Relaxed point defects in Hg5Ga2Se8 (P-4)

Each is one defect in a periodic cell, named by the atoms that it adds and removes. Nearby atoms may have rearranged, and its site needn't be the most stable one. Unless it was free, the lattice is the bulk crystal's, which may come from another functional.

Hg in place of one Se atom (Ga8Hg21Se31, charge +2), loosely relaxed in r2SCAN:
60
Lattice="-11.8558 0 0 0 -11.8558 0 -5.9279 -5.9279 11.8482" pbc="T T T"
Hg -2.918 -8.954 0.028
Hg -11.835 -5.786 0.05
Hg -6.022 -5.602 0.226
Se -4.371 -10.544 1.569
Se -1.555 -7.309 1.619
Se -7.51 -1.431 1.649
Se -1.504 -1.382 1.631
Se -10.253 -10.389 1.65
Se -7.482 -7.296 1.684
Se -10.303 -4.413 1.715
Se -4.279 -4.387 1.72
Ga -2.939 -11.878 3.044
Ga -8.868 -11.814 3.054
Ga -8.895 -5.864 3.076
Ga -2.928 -5.921 3.075
Hg -5.785 -8.927 3.263
Hg -11.868 -8.839 3.305
Hg -5.955 -2.906 3.42
Hg -11.91 -2.843 3.469
Se -7.285 -10.743 4.542
Se -4.485 -7.042 4.52
Se -4.416 -12.992 4.587
Se -10.351 -12.898 4.649
Se -13.358 -10.604 4.553
Se -10.385 -7.065 4.59
Se -13.265 -4.781 4.591
Se -7.383 -4.748 4.6
Hg -8.586 -8.718 5.419
Hg -2.986 -3.017 5.794
Hg -8.846 -14.78 5.863
Hg -3.02 -8.796 5.893
Hg -11.345 -10.858 6.991
Se -6.96 -13.343 7.246
Se -13.003 -7.408 7.248
Se -13.064 -13.358 7.33
Se -4.78 -10.291 7.263
Se -7.125 -7.444 7.295
Se -4.748 -4.433 7.282
Se -10.679 -4.304 7.299
Hg -8.98 -5.97 8.289
Hg -14.985 -11.939 8.37
Hg -14.832 -5.954 8.375
Ga -5.865 -14.857 8.83
Ga -12.031 -8.972 8.768
Ga -5.969 -8.912 8.819
Ga -11.858 -14.795 8.868
Hg -8.667 -12.614 8.959
Se -10.479 -7.621 10.084
Se -13.288 -16.238 10.203
Se -7.38 -16.243 10.157
Se -13.384 -10.365 10.205
Se -7.403 -10.34 10.187
Se -16.404 -7.465 10.188
Se -16.395 -13.397 10.263
Se -10.592 -13.366 10.413
Hg -11.903 -6.047 11.734
Hg -17.745 -17.681 11.821
Hg -14.762 -14.759 11.833
Hg -14.881 -8.853 11.815
Hg -8.856 -8.829 11.805

Hg in place of one Se atom (Ga8Hg21Se31, charge -2), relaxed in r2SCAN:
60
Lattice="-11.8558 0 0 0 -11.8558 0 -5.9279 -5.9279 11.8482" pbc="T T T"
Hg -6.077 -6.071 0
Hg -2.894 -2.902 0.003
Hg -11.053 -9.257 0.492
Hg -10.525 -12.045 0.946
Se -1.761 -7.043 1.349
Se -7.711 -7.491 1.504
Se -4.479 -4.468 1.512
Se -1.522 -1.233 1.494
Se -4.385 -10.413 1.563
Se -10.264 -4.465 1.584
Se -7.364 -1.421 1.594
Ga -2.988 -11.864 2.97
Ga -8.862 -5.939 2.978
Ga -3.075 -5.801 2.971
Ga -8.722 -11.92 3.144
Hg -9.676 -9.551 3.052
Hg -12.475 -8.639 3.058
Hg -6.037 -8.805 3.236
Hg -11.994 -2.83 3.216
Hg -5.923 -2.958 3.303
Se -13.349 -4.724 4.441
Se -4.413 -13.03 4.514
Se -13.341 -10.623 4.46
Se -10.374 -7.152 4.454
Se -4.456 -7.069 4.47
Se -7.378 -4.795 4.499
Se -10.3 -13.106 4.553
Se -7.079 -10.772 4.713
Hg -3.014 -8.838 5.912
Hg -8.942 -3.108 5.87
Hg -2.966 -2.98 5.886
Hg -8.753 -8.987 5.981
Se -12.98 -13.396 7.219
Se -7.16 -13.415 7.245
Se -4.755 -10.412 7.209
Se -7.086 -7.395 7.228
Se -10.706 -10.31 7.26
Se -13.064 -7.423 7.287
Se -10.713 -4.5 7.343
Se -4.757 -4.405 7.256
Hg -14.811 -11.916 8.363
Hg -8.964 -11.921 8.351
Hg -14.797 -5.866 8.541
Hg -8.764 -5.8 8.514
Ga -5.901 -8.911 8.705
Ga -11.955 -14.9 8.816
Ga -5.937 -14.801 8.786
Ga -11.858 -8.858 8.812
Se -16.211 -13.521 10.149
Se -7.376 -10.295 10.117
Se -16.495 -7.444 10.097
Se -7.127 -16.355 10.25
Se -10.493 -13.453 10.167
Se -13.268 -10.302 10.182
Se -10.432 -7.459 10.194
Se -13.502 -16.013 10.299
Hg -11.957 -17.621 11.63
Hg -8.858 -14.982 11.628
Hg -17.529 -11.744 11.566
Hg -14.874 -8.769 11.692

Hg in place of one Se atom (Ga8Hg21Se31, charge -4), loosely relaxed in r2SCAN:
60
Lattice="-11.8558 0 0 0 -11.8558 0 -5.9279 -5.9279 11.8482" pbc="T T T"
Hg -5.762 -0.091 0.011
Hg -6.109 -5.943 0.107
Hg -11.586 -6.221 0.212
Hg -10.987 -12.199 0.91
Se -4.444 -10.313 1.642
Se -7.804 -7.274 1.609
Se -4.43 -4.451 1.568
Se -7.524 -1.358 1.57
Se -1.812 -1.294 1.631
Hg -10.174 -9.452 1.676
Se -1.716 -7.28 1.663
Se -10.335 -4.366 1.684
Ga -9.106 -11.665 2.923
Ga -3.078 -5.837 3.038
Ga -3.194 -11.844 3.108
Ga -8.969 -5.787 3.165
Hg -5.996 -2.884 3.186
Hg -6.187 -8.69 3.259
Hg -12.062 -2.745 3.361
Hg -12.044 -8.941 3.469
Se -7.449 -10.592 4.542
Se -4.553 -7.023 4.536
Se -13.441 -4.673 4.534
Se -10.365 -13.007 4.572
Se -4.667 -12.975 4.624
Se -13.55 -10.774 4.649
Se -7.341 -4.704 4.552
Se -10.462 -6.857 4.703
Hg -8.954 -8.752 5.749
Hg -8.751 -14.696 5.799
Hg -3.17 -8.905 5.803
Hg -3.047 -14.715 5.885
Se -13.037 -13.313 7.249
Se -4.896 -10.43 7.151
Se -13.079 -7.534 7.174
Se -10.661 -10.336 7.266
Se -7.176 -7.468 7.348
Se -10.454 -4.294 7.276
Se -4.802 -4.348 7.291
Se -7.102 -13.324 7.428
Hg -15.034 -6.164 8.235
Hg -14.967 -11.889 8.415
Hg -8.898 -11.763 8.536
Hg -8.656 -5.664 8.616
Ga -11.755 -14.745 8.689
Ga -5.97 -8.995 8.737
Ga -11.869 -8.902 8.755
Ga -5.935 -14.81 8.923
Se -12.873 -16.624 9.705
Se -13.302 -10.315 10.147
Se -16.521 -7.491 10.078
Se -10.365 -7.534 10.117
Se -16.215 -13.482 10.213
Se -10.504 -13.364 10.278
Se -7.197 -10.446 10.297
Se -7.04 -16.355 10.461
Hg -14.688 -15.83 11.355
Hg -8.785 -14.877 11.697
Hg -8.77 -8.939 11.746
Hg -14.864 -8.799 11.701

Hg in place of one Se atom (Ga8Hg21Se31, charge -1, atomic moments summing to 0.7 μB), loosely relaxed in r2SCAN:
60
Lattice="-11.8558 0 0 0 -11.8558 0 -5.9279 -5.9279 11.8482" pbc="T T T"
Hg -6.026 -6.065 0.009
Hg -11.126 -9.196 0.422
Hg -10.652 -11.992 1.065
Se -1.78 -7.018 1.323
Se -7.685 -7.502 1.47
Se -4.477 -4.438 1.535
Se -1.494 -1.265 1.535
Se -4.36 -10.433 1.565
Se -10.263 -4.488 1.601
Se -7.357 -1.446 1.562
Hg -9.635 -9.58 2.897
Ga -2.98 -11.879 2.991
Hg -12.657 -8.723 2.974
Ga -8.842 -5.972 2.956
Ga -3.076 -5.792 2.982
Ga -8.729 -12.029 3.111
Hg -5.989 -8.801 3.189
Hg -5.957 -2.977 3.347
Hg -11.985 -2.891 3.266
Se -10.334 -7.359 4.32
Se -4.432 -13.032 4.517
Se -13.335 -10.644 4.498
Se -4.465 -7.07 4.469
Se -13.345 -4.767 4.479
Se -7.408 -4.823 4.52
Se -10.313 -13.118 4.564
Se -7.17 -10.751 4.623
Hg -2.998 -8.792 5.926
Hg -8.933 -3.098 5.905
Hg -2.971 -2.981 5.876
Hg -8.733 -9.006 6.099
Se -12.99 -13.385 7.206
Se -7.135 -13.396 7.218
Se -10.708 -10.317 7.276
Se -4.762 -10.294 7.275
Se -13.046 -7.403 7.313
Se -7.061 -7.366 7.261
Se -10.74 -4.488 7.327
Se -4.747 -4.421 7.252
Hg -14.817 -11.878 8.294
Hg -8.94 -11.922 8.34
Hg -8.793 -5.785 8.482
Hg -14.755 -5.814 8.552
Ga -11.961 -14.876 8.819
Ga -5.929 -14.798 8.758
Ga -11.855 -8.855 8.833
Ga -5.89 -8.809 8.822
Se -16.197 -13.506 10.103
Se -10.475 -13.44 10.149
Se -7.354 -10.27 10.138
Se -7.125 -16.351 10.224
Se -13.256 -10.333 10.172
Se -10.426 -7.445 10.203
Se -16.445 -7.344 10.241
Se -13.503 -15.973 10.321
Hg -11.954 -17.602 11.613
Hg -8.875 -14.996 11.599
Hg -17.495 -11.747 11.552
Hg -14.846 -8.847 11.694
Hg -8.825 -8.832 11.84

Hg in place of one Ga atom (Ga7Hg21Se32, charge -1), relaxed in r2SCAN:
60
Lattice="-11.8558 0 0 0 -11.8558 0 -5.9279 -5.9279 11.8482" pbc="T T T"
Hg -11.835 -11.833 0.022
Hg -5.896 -11.794 0.027
Hg -5.958 -5.921 0.024
Hg -0.022 -5.89 0.013
Hg -8.963 -3.02 0.006
Hg -2.967 -2.911 0.005
Se -4.341 -4.514 1.636
Se -7.495 -1.429 1.605
Se -10.277 -10.438 1.682
Se -4.335 -10.413 1.694
Se -7.496 -7.378 1.666
Se -1.559 -7.357 1.658
Se -10.329 -4.532 1.709
Se -1.518 -1.411 1.681
Ga -8.858 -11.887 3.054
Ga -2.937 -11.863 3.075
Ga -8.885 -5.954 3.07
Ga -2.964 -5.937 3.062
Hg -5.951 -2.965 3.337
Hg -11.876 -8.892 3.419
Hg -5.952 -8.898 3.4
Hg -11.883 -2.962 3.436
Se -4.444 -13.038 4.538
Se -4.498 -7.06 4.527
Se -10.348 -13.038 4.551
Se -7.348 -10.758 4.551
Se -13.351 -10.69 4.606
Se -10.34 -7.122 4.579
Se -13.341 -4.777 4.583
Se -7.394 -4.777 4.563
Hg -8.87 -8.967 5.896
Hg -2.989 -8.829 5.893
Hg -8.866 -2.966 5.889
Hg -2.981 -2.965 5.889
Se -10.636 -10.503 7.11
Se -13.091 -7.262 7.093
Se -13.045 -13.393 7.314
Se -7.033 -13.408 7.293
Se -4.761 -10.303 7.315
Se -7.1 -7.461 7.288
Se -10.673 -4.37 7.33
Se -4.833 -4.353 7.306
Hg -8.827 -11.856 8.262
Hg -14.894 -5.917 8.259
Hg -14.815 -11.831 8.399
Hg -8.893 -5.943 8.389
Hg -11.855 -8.874 8.756
Ga -11.863 -14.812 8.876
Ga -5.938 -14.812 8.897
Ga -5.932 -8.877 8.858
Se -13.301 -16.257 10.211
Se -7.357 -16.237 10.247
Se -16.371 -13.386 10.242
Se -10.428 -13.364 10.206
Se -7.372 -10.306 10.213
Se -16.353 -7.45 10.215
Se -13.41 -10.425 10.311
Se -10.312 -7.32 10.311
Hg -14.83 -14.834 11.832
Hg -8.939 -14.802 11.829

Ga in place of one Se atom (Ga9Hg20Se31, charge +1), loosely relaxed in r2SCAN:
60
Lattice="-11.8558 0 0 0 -11.8558 0 -5.9279 -5.9279 11.8482" pbc="T T T"
Hg -6.025 -5.905 0.157
Hg -9.138 -2.796 0.198
Se -4.277 -10.437 1.549
Se -1.558 -1.434 1.602
Se -7.462 -1.337 1.638
Se -10.286 -10.417 1.671
Se -7.535 -7.406 1.718
Se -1.479 -7.291 1.695
Se -10.4 -4.525 1.73
Se -4.319 -4.488 1.685
Ga -2.911 -11.847 3.013
Ga -8.868 -11.825 3.067
Ga -8.913 -5.908 3.062
Ga -2.925 -5.924 3.089
Hg -5.758 -8.941 3.267
Hg -5.975 -2.94 3.302
Hg -11.847 -8.891 3.408
Hg -11.913 -2.874 3.412
Se -4.477 -12.927 4.506
Se -7.357 -4.804 4.528
Se -10.314 -13.029 4.57
Se -13.309 -10.7 4.578
Se -7.303 -10.719 4.568
Se -10.371 -7.076 4.63
Se -4.431 -7.092 4.56
Se -13.301 -4.745 4.645
Hg -8.467 -8.62 5.505
Hg -3.214 -3.057 5.558
Hg -2.985 -8.905 5.885
Hg -8.833 -3.049 5.876
Se -6.813 -13.53 7.082
Se -4.786 -10.292 7.326
Se -12.97 -7.601 7.333
Se -7.099 -7.342 7.382
Se -4.644 -4.41 7.372
Se -10.709 -4.273 7.373
Se -12.845 -13.036 7.46
Hg -8.826 -12.017 7.6
Ga -11.139 -11.217 7.912
Hg -14.7 -5.978 8.305
Hg -9.095 -6.029 8.383
Hg -14.903 -11.767 8.555
Ga -5.9 -14.845 8.857
Ga -12.082 -9.147 8.929
Ga -5.943 -8.87 8.887
Ga -11.747 -14.655 8.973
Se -7.429 -10.369 10.068
Se -13.224 -16.172 10.177
Se -7.415 -16.207 10.182
Se -10.536 -7.654 10.169
Se -16.385 -7.396 10.216
Se -16.379 -13.412 10.257
Se -10.397 -13.173 10.3
Se -13.53 -10.287 10.505
Hg -11.794 -5.917 11.75
Hg -5.98 -17.678 11.845
Hg -14.808 -14.844 11.817
Hg -8.804 -14.649 11.814
Hg -5.99 -11.73 11.768
Hg -8.849 -8.968 11.768

Ga in place of one Se atom (Ga9Hg20Se31, charge +3), loosely relaxed in r2SCAN:
60
Lattice="-11.8558 0 0 0 -11.8558 0 -5.9279 -5.9279 11.8482" pbc="T T T"
Hg -5.949 -11.812 0.021
Hg -11.842 -5.866 0.005
Hg -2.997 -2.94 0.065
Hg -5.97 -5.688 0.273
Se -4.308 -10.471 1.637
Se -10.286 -10.39 1.639
Se -1.541 -7.34 1.624
Se -7.521 -1.417 1.611
Se -1.495 -1.37 1.623
Se -7.478 -7.34 1.695
Se -10.298 -4.49 1.674
Se -4.303 -4.417 1.793
Ga -8.875 -11.806 3.013
Ga -2.918 -11.897 3.062
Ga -2.914 -5.972 3.088
Ga -8.873 -5.88 3.074
Hg -5.806 -8.94 3.329
Hg -11.819 -8.817 3.317
Hg -11.968 -2.98 3.335
Hg -6.023 -2.846 3.428
Se -10.351 -13.064 4.499
Se -4.421 -12.977 4.595
Se -7.322 -10.772 4.553
Se -13.352 -10.572 4.581
Se -10.359 -7.057 4.61
Se -4.472 -7.064 4.554
Se -13.263 -4.836 4.612
Se -7.368 -4.75 4.591
Hg -8.572 -8.721 5.448
Hg -3.03 -3.065 5.696
Hg -8.831 -14.816 5.922
Hg -3.049 -8.778 6.003
Ga -11.427 -11.354 6.362
Se -6.973 -13.346 7.214
Se -13.077 -13.375 7.273
Se -4.833 -10.29 7.272
Se -12.98 -7.413 7.314
Se -7.121 -7.432 7.3
Se -4.761 -4.442 7.263
Se -10.71 -4.306 7.29
Hg -8.928 -5.887 8.249
Hg -14.973 -11.911 8.273
Hg -14.773 -5.814 8.398
Ga -5.87 -14.843 8.803
Ga -5.971 -8.877 8.849
Ga -11.814 -14.746 8.869
Hg -8.579 -12.438 8.955
Ga -12.263 -8.563 9.215
Se -7.361 -16.235 10.148
Se -13.259 -16.169 10.221
Se -16.365 -13.38 10.198
Se -13.318 -10.399 10.207
Se -7.409 -10.279 10.242
Se -16.349 -7.461 10.172
Se -10.433 -7.466 10.215
Se -10.536 -13.309 10.374
Hg -17.725 -17.707 11.778
Hg -8.841 -14.858 11.831
Hg -14.818 -14.737 11.842
Hg -14.908 -8.906 11.823

Ga in place of one Se atom (Ga9Hg20Se31, charge +5), relaxed in r2SCAN:
60
Lattice="-11.8558 0 0 0 -11.8558 0 -5.9279 -5.9279 11.8482" pbc="T T T"
Hg -5.905 -5.872 0.022
Hg -2.893 -2.855 0.049
Hg -2.913 -8.788 0.093
Hg -8.908 -2.922 0.179
Se -1.292 -1.216 1.413
Se -4.253 -10.513 1.566
Se -1.486 -7.253 1.627
Se -10.291 -4.553 1.65
Se -4.317 -4.456 1.595
Se -7.44 -1.264 1.604
Se -7.425 -7.413 1.671
Ga -2.843 -11.995 2.912
Ga -8.824 -5.916 3.024
Ga -2.976 -5.919 3.019
Hg -12.259 -3.119 2.97
Hg -5.707 -9.024 3.263
Hg -5.913 -2.956 3.278
Ga -8.536 -12.099 3.43
Hg -12.048 -8.538 3.592
Se -10.389 -13.205 4.438
Se -4.386 -12.983 4.444
Se -13.38 -10.566 4.522
Se -4.512 -7.058 4.465
Se -7.31 -4.773 4.506
Se -10.286 -7.02 4.615
Se -13.311 -4.82 4.574
Se -7.179 -10.707 4.715
Hg -8.636 -8.753 5.614
Hg -3.122 -3.074 5.617
Ga -11.774 -11.813 5.912
Hg -8.76 -3.175 6.049
Hg -3.162 -8.618 6.13
Se -7.026 -13.337 7.11
Se -4.803 -10.368 7.171
Se -12.944 -7.448 7.224
Se -10.772 -4.406 7.183
Se -4.753 -4.439 7.232
Se -13.097 -13.373 7.253
Se -10.519 -10.285 7.309
Se -7.055 -7.382 7.289
Hg -9.092 -6.099 8.221
Hg -14.717 -5.844 8.255
Hg -8.778 -12.01 8.446
Hg -14.84 -11.7 8.406
Ga -5.921 -14.797 8.684
Ga -5.955 -8.961 8.75
Ga -11.699 -14.78 8.803
Ga -11.988 -8.947 8.845
Se -7.586 -16.031 9.986
Se -13.264 -16.143 10.109
Se -16.425 -13.326 10.081
Se -16.191 -7.639 10.069
Se -10.377 -13.345 10.214
Se -7.419 -10.274 10.158
Se -10.453 -7.569 10.15
Se -13.364 -10.322 10.256
Hg -6.087 -6.002 10.758
Hg -14.544 -14.315 11.493
Hg -11.742 -17.656 11.632
Hg -5.903 -11.72 11.728

Ga in place of one Se atom (Ga9Hg20Se31, charge -1), relaxed in r2SCAN:
60
Lattice="-11.8558 0 0 0 -11.8558 0 -5.9279 -5.9279 11.8482" pbc="T T T"
Hg -5.858 -11.801 0.042
Hg -0.035 -11.782 0.044
Hg -5.887 -5.863 0.012
Hg -9.085 -2.83 0.021
Se -7.483 -7.322 1.61
Se -1.567 -7.309 1.627
Se -4.316 -4.455 1.646
Se -7.468 -1.433 1.613
Se -10.28 -10.426 1.673
Se -4.297 -10.419 1.691
Se -10.333 -4.464 1.671
Se -1.545 -1.439 1.656
Ga -8.822 -11.86 3.025
Ga -8.859 -5.884 3.007
Ga -2.902 -11.854 3.08
Ga -2.944 -5.895 3.063
Hg -11.879 -8.789 3.375
Hg -5.949 -8.808 3.359
Hg -11.846 -2.938 3.444
Hg -5.897 -2.93 3.389
Se -7.325 -10.691 4.48
Se -10.338 -6.998 4.487
Se -7.347 -4.779 4.527
Se -10.3 -13.012 4.562
Se -4.404 -12.987 4.572
Se -13.271 -10.658 4.581
Se -4.426 -7.062 4.559
Se -13.321 -4.752 4.611
Hg -9.288 -9.217 5.682
Hg -14.751 -14.739 5.898
Hg -2.972 -8.885 5.886
Hg -8.823 -3.002 5.873
Se -6.924 -13.51 7.232
Se -7.246 -7.599 7.204
Se -4.791 -10.285 7.314
Se -13.014 -7.52 7.346
Se -4.707 -4.355 7.305
Se -10.713 -4.318 7.325
Se -12.984 -13.266 7.389
Ga -10.56 -10.284 7.517
Hg -8.906 -12.046 8.042
Hg -9.022 -6.064 8.199
Hg -14.799 -5.94 8.225
Hg -14.921 -11.863 8.429
Ga -5.992 -8.835 8.835
Ga -5.913 -14.881 8.887
Ga -11.843 -14.768 8.931
Ga -12.066 -9.06 8.944
Se -7.395 -10.327 10.148
Se -13.271 -16.263 10.21
Se -7.4 -16.311 10.164
Se -10.558 -7.517 10.194
Se -16.42 -7.372 10.165
Se -16.405 -13.418 10.271
Se -10.405 -13.378 10.279
Se -13.497 -10.359 10.385
Hg -8.877 -8.837 11.741
Hg -14.804 -14.851 11.824
Hg -8.867 -14.85 11.811
Hg -5.977 -11.732 11.835

Ga in place of one Se atom (Ga9Hg20Se31, charge -3), loosely relaxed in r2SCAN:
60
Lattice="-11.8558 0 0 0 -11.8558 0 -5.9279 -5.9279 11.8482" pbc="T T T"
Hg -9.221 -9.075 0.024
Hg -11.818 -5.983 0.05
Hg -6.015 -5.959 0.033
Hg -11.606 -11.657 0.146
Se -4.345 -4.539 1.593
Se -7.416 -1.492 1.645
Se -4.381 -10.436 1.675
Se -1.565 -7.356 1.691
Se -7.553 -7.308 1.671
Se -10.273 -4.497 1.686
Se -1.66 -1.396 1.708
Ga -10.166 -10.497 1.775
Ga -2.967 -5.92 3.038
Ga -8.804 -11.866 3.113
Ga -3.031 -11.886 3.158
Hg -11.61 -9.079 3.162
Ga -8.868 -5.905 3.151
Hg -6.032 -8.846 3.335
Hg -5.898 -3.037 3.285
Hg -11.912 -2.877 3.352
Se -4.464 -7.065 4.54
Se -10.293 -13.095 4.61
Se -4.542 -13.074 4.601
Se -10.383 -6.977 4.65
Se -13.328 -4.765 4.552
Se -7.321 -4.792 4.615
Se -13.415 -10.758 4.651
Se -7.286 -10.733 4.689
Hg -8.882 -8.854 5.714
Hg -2.973 -8.882 5.769
Hg -8.819 -3.009 5.879
Hg -2.965 -2.969 5.864
Se -4.8 -10.343 7.229
Se -12.991 -13.388 7.268
Se -7.128 -13.346 7.318
Se -10.673 -10.281 7.298
Se -13.053 -7.47 7.293
Se -7.11 -7.487 7.305
Se -10.686 -4.394 7.266
Se -4.75 -4.366 7.356
Hg -14.803 -11.821 8.254
Hg -8.883 -5.908 8.34
Hg -8.932 -11.835 8.417
Hg -14.815 -5.936 8.435
Ga -11.819 -14.83 8.814
Ga -5.943 -8.964 8.808
Ga -11.865 -8.886 8.84
Ga -5.959 -14.771 8.863
Se -16.344 -13.299 10.115
Se -16.417 -7.527 10.14
Se -7.366 -16.27 10.163
Se -13.263 -16.181 10.166
Se -10.432 -13.407 10.246
Se -13.296 -10.312 10.202
Se -10.456 -7.447 10.208
Se -7.359 -10.335 10.261
Hg -11.921 -17.71 11.844
Hg -8.828 -14.863 11.844
Hg -14.881 -8.836 11.816
Hg -8.879 -8.812 11.842

Ga in place of one Se atom (Ga9Hg20Se31, charge +2, atomic moments summing to 0.6 μB), relaxed in r2SCAN:
60
Lattice="-11.8558 0 0 0 -11.8558 0 -5.9279 -5.9279 11.8482" pbc="T T T"
Hg -8.887 -8.904 0
Hg -2.97 -2.958 0.001
Hg -2.817 -8.866 0.055
Hg -5.939 -5.897 0.139
Hg -9.089 -2.834 0.118
Se -4.312 -10.488 1.569
Se -7.477 -1.36 1.617
Se -1.521 -1.418 1.631
Se -10.292 -10.432 1.656
Se -7.511 -7.366 1.685
Se -1.466 -7.305 1.688
Se -10.369 -4.497 1.7
Se -4.324 -4.478 1.703
Ga -2.911 -11.86 3.036
Ga -8.866 -11.822 3.059
Ga -8.896 -5.886 3.05
Ga -2.916 -5.937 3.074
Hg -5.789 -8.931 3.258
Hg -6.01 -2.919 3.326
Hg -11.828 -8.912 3.411
Hg -11.867 -2.874 3.451
Se -4.485 -12.938 4.533
Se -4.448 -7.078 4.535
Se -10.32 -12.967 4.61
Se -13.313 -10.695 4.599
Se -7.295 -10.733 4.559
Se -10.366 -7.068 4.599
Se -13.286 -4.759 4.625
Se -7.376 -4.775 4.559
Hg -8.479 -8.635 5.447
Hg -3.236 -3.109 5.507
Hg -2.997 -8.881 5.843
Hg -8.847 -2.981 5.878
Se -6.946 -13.418 7.189
Se -4.798 -10.291 7.278
Se -12.973 -7.528 7.266
Se -7.09 -7.367 7.33
Se -4.71 -4.426 7.32
Se -10.716 -4.295 7.325
Se -12.875 -13.11 7.454
Ga -11.275 -11.251 7.855
Hg -8.784 -11.943 8.242
Hg -9.038 -5.986 8.306
Hg -14.721 -5.927 8.304
Hg -14.946 -11.786 8.496
Ga -5.912 -14.843 8.83
Ga -5.935 -8.868 8.84
Ga -12.106 -8.996 8.92
Ga -11.744 -14.722 8.953
Se -7.409 -10.301 10.144
Se -10.49 -7.625 10.129
Se -13.256 -16.183 10.176
Se -7.4 -16.238 10.159
Se -16.366 -13.423 10.229
Se -16.357 -7.417 10.174
Se -10.363 -13.315 10.341
Se -13.447 -10.329 10.408
Hg -11.829 -5.936 11.727
Hg -5.948 -17.712 11.803
Hg -5.949 -11.789 11.776

Ga in place of one Se atom (Ga9Hg20Se31, charge +4, atomic moments summing to 0.6 μB), loosely relaxed in r2SCAN:
60
Lattice="-11.8558 0 0 0 -11.8558 0 -5.9279 -5.9279 11.8482" pbc="T T T"
Hg -8.87 -8.785 0.003
Hg -5.948 -11.772 0.055
Hg -3.009 -2.968 0.052
Hg -5.982 -5.679 0.311
Se -10.287 -10.389 1.626
Se -1.531 -7.331 1.632
Se -7.522 -1.387 1.628
Se -1.493 -1.367 1.589
Se -4.286 -10.45 1.651
Se -7.471 -7.344 1.72
Se -10.279 -4.513 1.66
Se -4.292 -4.417 1.809
Ga -2.93 -11.937 3.038
Ga -8.873 -11.764 3.02
Ga -2.904 -5.978 3.105
Ga -8.862 -5.874 3.097
Hg -12.045 -3.07 3.199
Hg -5.798 -8.948 3.343
Hg -11.738 -8.769 3.264
Hg -6.024 -2.836 3.415
Se -10.322 -13.188 4.442
Se -13.385 -10.52 4.537
Se -4.431 -12.961 4.599
Se -7.334 -10.762 4.579
Se -4.469 -7.067 4.556
Se -10.352 -7.035 4.641
Se -13.262 -4.842 4.642
Se -7.332 -4.755 4.591
Hg -8.515 -8.662 5.457
Hg -3.1 -3.103 5.636
Ga -11.739 -11.772 5.944
Hg -8.767 -3.039 6.024
Hg -3.083 -8.676 6.143
Se -6.953 -13.337 7.21
Se -13.136 -13.394 7.297
Se -4.841 -10.283 7.26
Se -12.948 -7.397 7.336
Se -7.092 -7.383 7.317
Se -4.754 -4.459 7.27
Se -10.717 -4.318 7.289
Hg -8.945 -5.908 8.289
Hg -14.988 -11.843 8.352
Hg -14.748 -5.783 8.436
Ga -5.847 -14.841 8.797
Ga -5.971 -8.865 8.848
Ga -11.751 -14.741 8.885
Hg -8.545 -12.455 8.972
Ga -12.276 -8.525 9.268
Se -7.364 -16.213 10.139
Se -13.235 -16.136 10.225
Se -16.353 -13.378 10.201
Se -13.314 -10.384 10.234
Se -7.405 -10.271 10.232
Se -16.335 -7.453 10.168
Se -10.437 -7.437 10.25
Se -10.519 -13.278 10.379
Hg -17.726 -17.69 11.742
Hg -8.827 -14.841 11.832
Hg -17.777 -11.789 11.837
Hg -14.913 -8.873 11.845

Ga in place of one Se atom (Ga9Hg20Se31, charge -2, atomic moments summing to 0.7 μB), relaxed in r2SCAN:
60
Lattice="-11.8558 0 0 0 -11.8558 0 -5.9279 -5.9279 11.8482" pbc="T T T"
Hg -6.016 -11.795 0.007
Hg -9.43 -8.943 0.011
Hg -8.928 -2.943 0.007
Hg -2.925 -2.868 0.039
Hg -6.034 -6.011 0.065
Hg -0.034 -5.913 0.051
Se -4.368 -4.53 1.587
Se -1.51 -1.314 1.605
Se -4.367 -10.454 1.659
Se -7.594 -7.419 1.661
Se -1.583 -7.349 1.671
Se -10.271 -4.524 1.691
Se -7.428 -1.494 1.679
Ga -10.206 -10.505 1.841
Ga -2.982 -5.916 3.03
Ga -2.927 -11.86 3.09
Ga -8.856 -5.939 3.133
Ga -8.833 -11.919 3.15
Hg -11.53 -8.881 3.154
Hg -5.87 -3.01 3.334
Hg -11.926 -2.882 3.336
Hg -5.983 -8.896 3.368
Se -13.315 -10.67 4.549
Se -4.464 -7.078 4.536
Se -13.335 -4.762 4.532
Se -10.325 -13.122 4.642
Se -4.436 -13.041 4.552
Se -7.315 -4.799 4.591
Se -7.309 -10.746 4.686
Se -10.362 -6.955 4.695
Hg -8.881 -8.879 5.772
Hg -2.96 -8.905 5.779
Hg -8.88 -3.088 5.889
Hg -2.958 -2.973 5.883
Se -4.798 -10.364 7.222
Se -12.99 -13.408 7.29
Se -7.156 -13.382 7.267
Se -10.691 -10.288 7.307
Se -13.048 -7.483 7.302
Se -7.1 -7.472 7.303
Se -4.749 -4.371 7.344
Se -10.738 -4.425 7.354
Hg -14.747 -11.776 8.241
Hg -8.944 -11.869 8.376
Hg -8.91 -5.956 8.365
Hg -14.782 -5.908 8.411
Ga -5.985 -14.777 8.832
Ga -5.949 -8.968 8.798
Ga -11.879 -14.838 8.895
Ga -11.865 -8.891 8.866
Se -16.418 -13.247 10.081
Se -16.348 -7.577 10.112
Se -7.35 -16.276 10.166
Se -13.287 -10.334 10.225
Se -7.4 -10.317 10.227
Se -10.467 -7.454 10.246
Se -13.367 -16.156 10.277
Se -10.443 -13.414 10.257
Hg -17.358 -17.543 11.81
Hg -8.846 -14.879 11.83
